Relaxed structures: Pm-3m Ti3InN(100) on F-43m AlAs(110)

4 cells of Ti3InN(100) on 3 of AlAs(110), with [011] along [001]; the film is strained by +1.7% and −4.1% in the plane and +1.8% along its normal. The learned potential PET-MAD placed the film on the substrate, for up to three pairs of terminations. DFT then relaxed up to 6 Å on each side of the interface, with the rest of the substrate held and the rest of the film rigid, and the same atoms of each slab alone.

The interface (27 Al, 27 As, 12 In, 12 N and 36 Ti atoms), relaxed in r2SCAN+rVV10:
114
Lattice="0 5.6672 0 -12.0219 0 0 0 0 43.2" pbc="T T F"
As -10.022 4.08 7.014
As -6.015 4.08 7.014
As -2.008 4.08 7.014
Al -8.018 5.238 7.693
Al -4.011 5.238 7.693
Al -0.003 5.238 7.693
Al -10.018 2.849 9.136
Al -6.01 2.849 9.136
Al -2.003 2.849 9.136
As -8.015 1.425 9.249
As -4.008 1.425 9.249
As -0.001 1.425 9.249
As -10.017 4.222 11.212
As -6.01 4.222 11.212
As -2.003 4.222 11.212
Al -12.02 5.653 11.252
Al -8.013 5.653 11.252
Al -4.006 5.653 11.252
As -8.015 1.417 13.235
As -4.007 1.417 13.235
As 0 1.417 13.235
Al -10.018 2.834 13.235
Al -6.011 2.834 13.235
Al -2.004 2.834 13.235
Al -8.015 0 15.238
Al -4.007 0 15.238
Al 0 0 15.238
As -10.018 4.25 15.238
As -6.011 4.25 15.238
As -2.004 4.25 15.238
As -8.015 1.417 17.242
As -4.007 1.417 17.242
As 0 1.417 17.242
Al -10.018 2.834 17.242
Al -6.011 2.834 17.242
Al -2.004 2.834 17.242
As -9.971 4.296 19.23
As -1.982 4.292 19.159
Al -11.977 5.632 19.171
Al -4.013 5.631 19.229
Al -7.981 0.052 19.302
As -6.004 4.21 19.333
Al -2.017 2.799 21.038
As -12.007 1.389 21.098
Al -10.142 2.929 21.23
As -3.913 1.273 21.276
As -8.069 1.549 21.282
Al -5.906 2.776 21.392
As -2.408 3.721 23.282
Al -11.522 0.789 23.448
Al -2.599 0.787 23.397
As -11.115 3.738 23.513
Al -8.558 0.798 23.564
As -5.821 3.672 23.695
Ti -4.088 2.258 25.213
Ti -1.106 2.307 25.188
Ti -4.114 5.046 25.207
Ti -1.089 5.026 25.208
Ti -7.061 2.248 25.43
Ti -10.068 2.315 25.372
Ti -9.998 5.097 25.385
Ti -7.057 5.061 25.4
N -11.584 0.841 25.558
N -5.564 0.828 25.627
N -8.533 3.656 25.71
N -2.643 3.667 25.8
Ti -11.637 0.845 27.61
In -8.585 0.836 27.637
In -2.558 0.835 27.562
In -11.601 3.675 27.594
In -5.563 3.669 27.619
Ti -5.528 0.835 27.653
Ti -8.596 3.671 27.729
Ti -2.555 3.668 27.712
N -11.581 0.836 29.757
N -5.575 0.834 29.781
Ti -7.076 2.249 29.772
Ti -4.066 2.248 29.767
Ti -1.058 2.247 29.77
Ti -10.094 2.26 29.774
N -8.579 3.67 29.819
N -2.564 3.669 29.806
Ti -10.088 5.088 29.773
Ti -7.071 5.083 29.773
Ti -4.063 5.095 29.766
Ti -1.056 5.089 29.769
Ti -11.583 0.835 31.894
In -8.579 0.837 31.896
Ti -5.572 0.835 31.894
In -2.568 0.837 31.896
In -11.585 3.671 31.896
Ti -8.578 3.669 31.894
In -5.574 3.671 31.896
Ti -2.567 3.669 31.894
N -11.589 0.839 33.959
N -5.578 0.839 33.959
N -8.584 3.673 33.959
N -2.573 3.673 33.959
Ti -10.085 2.254 34.061
Ti -7.079 2.257 34.064
Ti -4.074 2.254 34.061
Ti -1.068 2.257 34.064
Ti -10.085 5.091 34.064
Ti -7.079 5.087 34.061
Ti -4.074 5.091 34.064
Ti -1.068 5.087 34.061
Ti -11.586 0.842 36.034
Ti -5.575 0.842 36.034
Ti -8.581 3.675 36.034
Ti -2.57 3.675 36.034
In -8.582 0.84 36.237
In -2.571 0.84 36.237
In -11.587 3.674 36.237
In -5.576 3.674 36.237

The strained slab of Pm-3m Ti3InN(100) alone (12 In, 12 N and 36 Ti atoms), relaxed in r2SCAN+rVV10:
60
Lattice="0 5.6672 0 -12.0219 0 0 0 0 24" pbc="T T F"
N -11.563 0.837 6.579
N -5.552 0.837 6.58
N -8.557 3.671 6.579
N -2.546 3.671 6.58
Ti -10.06 2.254 6.83
Ti -7.055 2.254 6.829
Ti -4.049 2.254 6.831
Ti -1.044 2.254 6.83
Ti -10.06 5.088 6.829
Ti -7.055 5.088 6.83
Ti -4.05 5.088 6.83
Ti -1.043 5.088 6.831
Ti -11.562 0.836 8.834
In -8.558 0.837 8.839
Ti -5.552 0.836 8.835
In -2.547 0.836 8.839
In -11.563 3.67 8.839
Ti -8.559 3.67 8.834
In -5.553 3.67 8.839
Ti -2.547 3.67 8.834
N -11.563 0.836 10.948
N -5.553 0.836 10.948
N -8.558 3.67 10.947
N -2.547 3.67 10.948
Ti -10.061 2.253 10.959
Ti -7.055 2.252 10.96
Ti -4.05 2.253 10.959
Ti -1.044 2.252 10.96
Ti -10.06 5.086 10.96
Ti -7.055 5.086 10.959
Ti -4.05 5.086 10.96
Ti -1.044 5.087 10.959
Ti -11.563 0.835 13.072
In -8.559 0.837 13.074
Ti -5.552 0.835 13.072
In -2.548 0.837 13.074
In -11.564 3.671 13.074
Ti -8.557 3.669 13.072
In -5.553 3.671 13.074
Ti -2.546 3.669 13.072
N -11.569 0.839 15.137
N -5.558 0.839 15.137
N -8.563 3.673 15.137
N -2.552 3.673 15.137
Ti -10.064 2.254 15.239
Ti -7.059 2.257 15.242
Ti -4.053 2.254 15.239
Ti -1.048 2.257 15.242
Ti -10.064 5.091 15.242
Ti -7.059 5.087 15.239
Ti -4.053 5.091 15.242
Ti -1.048 5.087 15.239
Ti -11.566 0.842 17.212
Ti -5.555 0.842 17.212
Ti -8.56 3.675 17.212
Ti -2.549 3.675 17.212
In -8.562 0.84 17.416
In -2.551 0.84 17.416
In -11.567 3.674 17.416
In -5.556 3.674 17.416

The interface (27 Al, 27 As, 12 In, 12 N and 36 Ti atoms), relaxed in r2SCAN+rVV10:
114
Lattice="0 5.6672 0 -12.0219 0 0 0 0 43.2" pbc="T T F"
As -10.022 4.08 6.953
As -6.015 4.08 6.953
As -2.008 4.08 6.953
Al -8.018 5.238 7.632
Al -4.011 5.238 7.632
Al -0.003 5.238 7.632
Al -10.018 2.849 9.075
Al -6.01 2.849 9.075
Al -2.003 2.849 9.075
As -8.015 1.425 9.188
As -4.008 1.425 9.188
As -0.001 1.425 9.188
As -10.017 4.222 11.151
As -6.01 4.222 11.151
As -2.003 4.222 11.151
Al -12.02 5.653 11.191
Al -8.013 5.653 11.191
Al -4.006 5.653 11.191
As -8.015 1.417 13.174
As -4.007 1.417 13.174
As 0 1.417 13.174
Al -10.018 2.834 13.174
Al -6.011 2.834 13.174
Al -2.004 2.834 13.174
Al -8.015 0 15.178
Al -4.007 0 15.178
Al 0 0 15.178
As -10.018 4.25 15.178
As -6.011 4.25 15.178
As -2.004 4.25 15.178
As -8.015 1.417 17.181
As -4.007 1.417 17.181
As 0 1.417 17.181
Al -10.018 2.834 17.181
Al -6.011 2.834 17.181
Al -2.004 2.834 17.181
As -2.005 4.28 19.133
Al -8.017 0.042 19.219
As -10 4.252 19.207
As -6.033 4.253 19.206
Al -12 5.653 19.16
Al -4.033 5.653 19.16
Al -2.006 2.77 21.034
As -12.02 1.404 21.138
As -4.015 1.405 21.138
As -8.018 1.526 21.22
Al -10.082 2.88 21.248
Al -5.953 2.88 21.247
As -2.008 4.046 23.051
Al -8.02 0.071 23.163
Al -3.782 0.056 23.168
Al -0.235 0.057 23.169
As -10.048 4.34 23.27
As -5.988 4.346 23.264
In -2.022 0.698 25.501
Ti -10.98 0.544 25.598
Ti -5.081 0.543 25.596
In -11.039 3.384 25.623
In -5.035 3.384 25.623
Ti -2.023 3.496 25.614
Ti -8.041 3.752 25.586
In -8.031 0.903 25.667
Ti -3.545 4.902 27.634
Ti -0.502 4.901 27.634
N -11.035 0.697 27.68
N -5.035 0.697 27.678
Ti -9.546 2.147 27.716
Ti -6.524 2.147 27.718
Ti -3.51 2.066 27.667
Ti -0.54 2.064 27.667
N -2.024 3.51 27.685
N -8.035 3.567 27.655
Ti -9.534 4.971 27.694
Ti -6.535 4.97 27.694
Ti -11.069 0.683 29.789
In -8.035 0.719 29.807
Ti -5.003 0.684 29.789
In -2.025 0.675 29.786
In -11.05 3.523 29.794
In -5.019 3.524 29.795
Ti -2.024 3.512 29.783
Ti -8.035 3.562 29.795
N -11.041 0.698 31.901
N -5.03 0.698 31.901
Ti -9.537 2.112 31.924
Ti -6.534 2.115 31.927
Ti -3.526 2.112 31.924
Ti -0.523 2.115 31.927
N -8.036 3.531 31.901
N -2.025 3.531 31.901
Ti -9.539 4.948 31.927
Ti -6.531 4.946 31.924
Ti -3.528 4.948 31.927
Ti -0.52 4.946 31.924
Ti -11.037 0.696 34.042
In -8.03 0.698 34.027
Ti -5.027 0.696 34.042
In -2.019 0.698 34.027
In -11.036 3.531 34.027
Ti -8.032 3.53 34.042
In -5.025 3.531 34.027
Ti -2.021 3.53 34.042
Ti -9.535 2.113 36.053
Ti -6.526 2.111 36.053
Ti -3.524 2.113 36.053
Ti -0.515 2.111 36.053
Ti -9.532 4.945 36.053
Ti -6.529 4.946 36.053
Ti -3.521 4.945 36.053
Ti -0.518 4.946 36.053
N -11.035 0.695 36.301
N -5.024 0.695 36.301
N -8.029 3.528 36.301
N -2.018 3.528 36.301

The strained slab of Pm-3m Ti3InN(100) alone (12 In, 12 N and 36 Ti atoms), relaxed in r2SCAN+rVV10:
60
Lattice="0 5.6672 0 -12.0219 0 0 0 0 24" pbc="T T F"
In -8.039 0.717 6.592
In -2.028 0.717 6.592
In -11.044 3.551 6.592
In -5.033 3.551 6.592
Ti -11.044 0.717 6.751
Ti -5.033 0.717 6.751
Ti -8.039 3.551 6.751
Ti -2.027 3.551 6.751
N -11.045 0.717 8.797
N -5.034 0.717 8.797
Ti -9.542 2.134 8.804
Ti -6.537 2.134 8.804
Ti -3.531 2.134 8.804
Ti -0.526 2.134 8.804
N -8.04 3.55 8.797
N -2.029 3.55 8.797
Ti -9.542 4.967 8.804
Ti -6.537 4.967 8.804
Ti -3.531 4.967 8.804
Ti -0.526 4.967 8.804
Ti -11.045 0.716 10.907
In -8.039 0.716 10.913
Ti -5.034 0.716 10.907
In -2.029 0.716 10.913
In -11.045 3.55 10.913
In -5.034 3.55 10.913
Ti -8.04 3.55 10.907
Ti -2.029 3.55 10.907
N -11.045 0.717 13.017
N -5.035 0.717 13.017
Ti -9.541 2.131 13.04
Ti -6.538 2.134 13.043
Ti -3.53 2.131 13.04
Ti -0.527 2.134 13.043
N -8.04 3.551 13.017
N -2.029 3.551 13.017
Ti -9.544 4.968 13.043
Ti -6.536 4.965 13.04
Ti -3.533 4.968 13.043
Ti -0.525 4.965 13.04
In -8.035 0.717 15.143
In -2.024 0.717 15.143
In -11.04 3.55 15.143
In -5.029 3.55 15.143
Ti -11.042 0.715 15.158
Ti -5.031 0.715 15.158
Ti -8.037 3.549 15.158
Ti -2.026 3.549 15.158
Ti -9.539 2.132 17.169
Ti -6.531 2.131 17.169
Ti -3.528 2.132 17.169
Ti -0.52 2.131 17.169
Ti -9.536 4.964 17.169
Ti -6.534 4.966 17.169
Ti -3.525 4.964 17.169
Ti -0.523 4.966 17.169
N -11.039 0.714 17.417
N -5.028 0.714 17.417
N -8.034 3.548 17.417
N -2.023 3.548 17.417
